Relaxed crystal structures

Tl3AsSe3 (R3m), relaxed in HSEsol:
{"group": "R3m", "cell": {"a": 10.022, "c": 6.896}, "sites": [["Tl", "9b", 0.1329, 0.8671, 0], ["As", "3a", 0, 0, 0.6013], ["Se", "9b", 0.1237, 0.8763, 0.4534]]}

Tl2SiSe3 (P-1), relaxed in HSEsol:
{"group": "P-1", "cell": {"a": 6.832, "b": 6.832, "c": 9.333, "alpha": 95.92, "beta": 115.91, "gamma": 112.92}, "sites": [["Tl", "2i", 0.6133, 0.7855, 0.1684], ["Tl", "2i", 0.7787, 0.3628, 0.6022], ["Si", "2i", 0.2266, 0.1116, 0.1802], ["Se", "2i", 0.613, 0.2454, 0.2306], ["Se", "2i", 0.1958, 0.1493, 0.4079], ["Se", "2i", 0.0233, 0.2597, -0.0065]]}

Li3AsSe3 (R3m), relaxed in HSEsol:
{"group": "R3m", "cell": {"a": 10.755, "c": 4.417}, "sites": [["Li", "9b", 0.8545, 0.1455, 0.8333], ["As", "3a", 0, 0, 0.2478], ["Se", "9b", 0.1152, 0.8848, 0.0121]]}

TlAl3Se5 (R3m), relaxed in HSEsol:
{"group": "R3m", "cell": {"a": 7.221, "c": 15.374}, "sites": [["Tl", "3a", 0, 0, 0.754], ["Al", "9b", 0.1424, 0.8576, -0.0221], ["Se", "3a", 0, 0, 0.0911], ["Se", "3a", 0, 0, 0.3557], ["Se", "9b", 0.8192, 0.1808, 0.9049]]}

TlAlSe2 (I-42d), relaxed in HSEsol:
{"group": "I-42d", "cell": {"a": 7.217, "c": 8.374}, "sites": [["Tl", "4b", 0, 0, 0.5], ["Al", "4a", 0, 0, 0], ["Se", "8d", 0.1593, 0.25, 0.125]]}

Li5TlSe3 (Cm), relaxed in HSEsol:
{"group": "Cm", "cell": {"a": 13.955, "b": 4.219, "c": 6.436, "beta": 104.47}, "sites": [["Tl", "2a", 0.01, 0.5, 0.29], ["Li", "2a", -0.0225, 0.5, 0.763], ["Li", "2a", 0.3104, 0.5, 0.6332], ["Li", "2a", 0.3086, 0.5, 0.1498], ["Li", "2a", 0.6457, 0.5, 1.0369], ["Li", "2a", 0.6767, 0.5, 0.6197], ["Se", "2a", -0.0472, 0, 0.9656], ["Se", "2a", 0.3021, 0, 0.3943], ["Se", "2a", 0.6661, 0, 0.8204]]}

Si2As2Se7 (Imm2), relaxed in HSEsol:
{"group": "Imm2", "cell": {"a": 7.139, "b": 11.472, "c": 8.794}, "sites": [["Si", "4c", 0.2445, 0, 0.1435], ["As", "4d", 0, 0.1754, 0.8484], ["Se", "2a", 0, 0, 0.3121], ["Se", "2b", 0.5, 0, 0.3034], ["Se", "8e", 0.2657, 0.1679, 0.0119], ["Se", "2a", 0, 0, 0.7084]]}
